Relaxed structures from a DFT study of one Cr atom on free-standing monolayer h-BN with a single B vacancy, at 4% biaxial tension

They can include metastable forms and reference structures, such as a clean host or a free molecule. Learned potentials proposed many of the starting structures, and made any amorphous part.

A slab (B35CrN36, net moment 1 μB), relaxed in r2SCAN+rVV10:
72
Lattice="15.5963 0 0 -7.7981 13.5068 0 0 0 14" pbc="T T F"
B 5.229 0 6.584
B 7.797 0.002 6.583
B 10.364 0 6.584
N 2.611 1.508 6.638
N 5.208 1.503 6.595
N 7.797 1.502 6.587
N 10.385 1.503 6.595
N 12.983 1.508 6.638
B -1.321 2.326 6.638
B 1.319 2.326 6.638
B 3.907 2.257 6.608
B 6.501 2.255 6.591
B 9.092 2.255 6.591
B 11.687 2.257 6.608
N -1.32 3.809 6.587
N 1.318 3.809 6.587
N 3.905 3.76 6.595
N 6.5 3.754 6.592
N 9.094 3.754 6.592
N 11.688 3.76 6.595
B -2.616 4.53 6.584
B -0.001 4.537 6.584
B 2.613 4.53 6.584
B 5.202 4.504 6.591
B 7.797 4.502 6.592
B 10.391 4.504 6.591
N -2.606 6.018 6.581
N -0.001 6.024 6.579
N 2.603 6.018 6.581
N 5.199 6.002 6.587
N 7.797 6 6.592
N 10.395 6.002 6.588
B 6.498 6.748 6.591
B 9.096 6.748 6.591
B -1.303 6.764 6.579
B 1.3 6.764 6.579
B 3.899 6.753 6.583
B 11.695 6.753 6.583
N -3.89 8.242 6.581
N 3.887 8.242 6.581
N 6.494 8.244 6.595
N 9.1 8.244 6.595
N -1.298 8.256 6.579
N 1.295 8.256 6.579
B -5.184 8.977 6.584
B -2.593 8.998 6.579
B -0.001 9.005 6.578
B 2.59 8.998 6.578
B 5.181 8.977 6.584
B 7.797 8.994 6.608
N -5.161 10.46 6.587
N -2.582 10.495 6.579
N -0.001 10.502 6.579
N 2.58 10.495 6.579
N 5.158 10.46 6.586
N 7.797 10.491 6.638
B -6.445 11.201 6.638
B -3.871 11.239 6.584
B 3.868 11.239 6.583
B 6.442 11.201 6.638
B -1.291 11.252 6.579
B 1.289 11.252 6.578
N -3.841 12.745 6.587
N 3.839 12.745 6.587
N -1.285 12.753 6.581
N 1.283 12.753 6.581
B -5.125 13.487 6.638
B 5.122 13.487 6.638
N -0.001 1.705 6.73
N -6.323 12.655 6.73
N 6.321 12.655 6.729
Cr -0.001 0 7.422
